Relaxed structures from a DFT study of these cases:
- bulk polar (Pca21) ZrO2; stress-free
- bulk rock-salt TaC; stress-free
- a shorted capacitor of polar (Pca21) ZrO2 (001) between C-ended TaC(111) electrodes; 8 cation planes thick, rock-salt TaC strained to fit the film, abrupt single-domain model

They can include metastable forms, forms that only their symmetry keeps from distorting, and reference structures, such as a clean host or a free molecule. Many lattices were held, and may come from another functional. Learned potentials proposed many of the starting structures, and made any amorphous part.

A periodic stack of film and electrode (40 C, 96 O, 30 Ta and 48 Zr atoms), relaxed in r2SCAN+rVV10 with its third lattice vector free:
214
Lattice="5.2694 0 0 0 15.1772 0 -0.4092 6.9484 29.655" pbc="T T T"
Zr 5.223 4.942 0.04
Zr 2.554 2.612 0.074
Zr 5.051 15.097 0.104
O 3.47 11.084 0.608
O 0.864 1.541 0.67
O 3.541 6.023 0.698
O 0.916 6.606 0.699
O 0.894 11.599 0.906
O 3.547 1.071 0.959
O 1.493 9.044 0.975
O 4.139 8.642 1.122
O 4.072 3.659 1.276
O 1.433 3.923 1.294
O 3.989 13.664 1.253
O 1.366 14.124 1.305
Zr 2.782 10.075 2.447
Zr 0.193 7.626 2.453
Zr 0.156 2.56 2.561
Zr 2.833 4.966 2.56
Zr 0.182 12.731 2.592
Zr 2.799 15.064 2.612
O 4.611 5.959 3.212
O 1.972 6.684 3.178
O 4.535 11.024 3.192
O 4.6 0.869 3.314
O 1.93 1.598 3.265
O 1.948 11.715 3.295
O 1.207 9.049 3.645
O 3.833 8.669 3.696
O 3.869 3.575 3.79
O 1.227 3.967 3.798
O 3.872 13.692 3.829
O 1.242 14.086 3.847
Zr 2.487 7.665 5.027
Zr 5.102 10.009 5.021
Zr 2.471 2.607 5.108
Zr 5.118 4.962 5.095
Zr 2.475 12.709 5.13
Zr 5.112 15.075 5.142
O 3.312 5.93 5.684
O 0.694 6.702 5.683
O 0.698 1.62 5.784
O 3.351 10.996 5.755
O 0.682 11.728 5.752
O 3.32 16.052 5.779
O 4.038 3.573 6.327
O 1.405 3.991 6.346
O 4.052 8.63 6.283
O 1.412 9.056 6.257
O 4.037 13.691 6.374
O 1.405 14.09 6.377
Zr 0.169 2.618 7.635
Zr 2.817 4.978 7.62
Zr 0.188 7.655 7.588
Zr 2.808 9.995 7.592
Zr 0.169 12.706 7.634
Zr 2.803 15.077 7.647
O 4.644 5.893 8.157
O 2 6.738 8.17
O 4.578 10.992 8.281
O 1.957 11.732 8.287
O 4.594 16.048 8.3
O 1.959 16.805 8.282
O 1.257 9.062 8.833
O 3.895 3.569 8.852
O 1.252 3.994 8.886
O 3.881 8.625 8.854
O 3.874 13.69 8.91
O 1.237 14.09 8.906
Zr 2.489 2.621 10.136
Zr 5.105 9.991 10.124
Zr 5.103 4.984 10.151
Zr 2.455 7.654 10.15
Zr 2.463 12.715 10.163
Zr 5.1 15.061 10.169
O 3.229 5.829 10.552
O 0.595 6.809 10.56
O 3.332 11.002 10.811
O 0.675 11.742 10.836
O 3.315 16.036 10.83
O 0.693 16.796 10.781
O 4.011 3.538 11.359
O 1.405 3.979 11.422
O 4.029 8.64 11.407
O 1.355 9.103 11.384
O 4.03 13.681 11.462
O 1.396 14.094 11.454
Zr 2.84 5.029 12.607
Zr 0.216 7.646 12.644
Zr 2.81 9.998 12.642
Zr 0.176 17.772 12.61
Zr 0.166 12.675 12.696
Zr 2.808 15.067 12.688
O 4.788 5.731 12.773
O 2.143 6.929 12.774
O 1.992 11.772 13.349
O 4.645 15.998 13.318
O 1.966 16.806 13.321
O 4.57 10.981 13.397
O 3.944 3.498 13.843
O 1.22 3.957 13.98
O 3.876 8.64 13.953
O 1.329 9.155 13.953
O 3.9 13.651 14.039
O 1.275 14.109 14.02
O 3.111 5.691 14.815
O 0.478 6.957 14.864
Zr 5.028 5.082 14.984
Zr 2.425 7.595 15.088
Zr 2.51 17.916 15.101
Zr -0.207 9.846 15.224
Zr 2.387 12.651 15.229
Zr 5.047 15.036 15.173
O 3.382 16.125 15.685
O 0.718 11.606 15.766
O 0.928 16.64 16.01
O 3.516 11.173 16.139
O 4.081 18.698 16.358
O 1.27 9.021 16.527
O 3.956 8.502 16.588
O 1.06 13.933 16.599
O 3.725 13.834 16.651
O 1.64 19.088 16.711
O 2.094 6.685 17.026
O 4.861 5.692 17.056
Zr 2.346 15.38 17.282
Zr 4.999 12.419 17.515
Zr 0.314 7.473 17.713
Zr 0.172 18.135 17.654
Zr 3.029 5.145 17.808
Zr 2.684 9.791 17.819
O 4.626 10.43 18.229
O 1.737 11.682 18.169
O 0.694 16.25 18.32
O 3.391 16.858 18.267
C 1.636 8.4 19.447
C 4.284 6.784 19.507
C 4.371 9.959 19.522
C 1.696 11.416 19.532
C 3.507 17.454 19.51
C 4.259 18.717 19.506
C 1.664 5.145 19.554
C 4.381 13.004 19.636
C 0.889 15.82 19.617
C 1.706 14.63 19.671
Ta 2.552 6.784 20.624
Ta -0.095 5.134 20.669
Ta -0.064 8.296 20.718
Ta 2.605 9.922 20.784
Ta 2.622 13.066 20.764
Ta 0.01 11.432 20.911
Ta 2.517 18.926 20.94
Ta -0.077 14.384 20.977
Ta 2.578 16.038 21.09
Ta -0.085 17.322 21.059
C 0.83 6.792 22.046
C 3.462 8.331 22.045
C 3.434 5.296 22.094
C 0.832 9.862 22.091
C 3.455 11.421 22.151
C 0.864 12.96 22.21
C 0.769 18.948 22.219
C 3.452 14.47 22.283
C 0.823 15.939 22.382
C 3.438 17.469 22.355
Ta 4.305 6.84 23.359
Ta 1.736 8.387 23.397
Ta 4.385 9.875 23.447
Ta 1.699 11.401 23.438
Ta 1.66 20.509 23.393
Ta 4.289 12.92 23.503
Ta 4.315 19.004 23.496
Ta 1.699 14.422 23.603
Ta 4.294 15.974 23.708
Ta 1.673 17.466 23.712
C 2.635 6.804 24.676
C 0.008 8.353 24.71
C -0.029 11.321 24.749
C 2.645 9.854 24.754
C -0.087 20.514 24.76
C 2.638 12.931 24.888
C -0.137 14.433 24.905
C -0.121 17.528 24.913
C 2.555 18.975 24.852
C 2.523 15.983 25.055
Ta 0.943 6.824 25.955
Ta 0.862 12.762 25.957
Ta 3.627 8.237 26.077
Ta 0.899 9.75 26.136
Ta 3.503 11.388 26.1
Ta 3.427 20.458 26.06
Ta 0.802 19.036 26.19
Ta 0.709 15.924 26.281
Ta 3.422 14.579 26.441
Ta 3.549 17.489 26.377
C 4.546 6.779 27.344
C 4.383 9.77 27.331
C 1.733 11.431 27.314
C 1.827 8.368 27.529
C 1.44 14.287 27.523
O 2.572 19.142 27.521
C -0.13 20.675 27.483
C 4.454 12.941 27.554
C 0.057 14.044 27.587
C 0.158 17.513 27.551
C 2.161 7.042 27.72
O 3.261 15.994 28.132
O 4.043 10.065 28.607
O 1.441 11.317 28.624
O 0.085 20.254 28.767
O 2.527 21.543 28.797
Zr 2.24 14.61 29.618
Zr 4.731 17.06 29.57
Zr 1.997 19.646 29.644
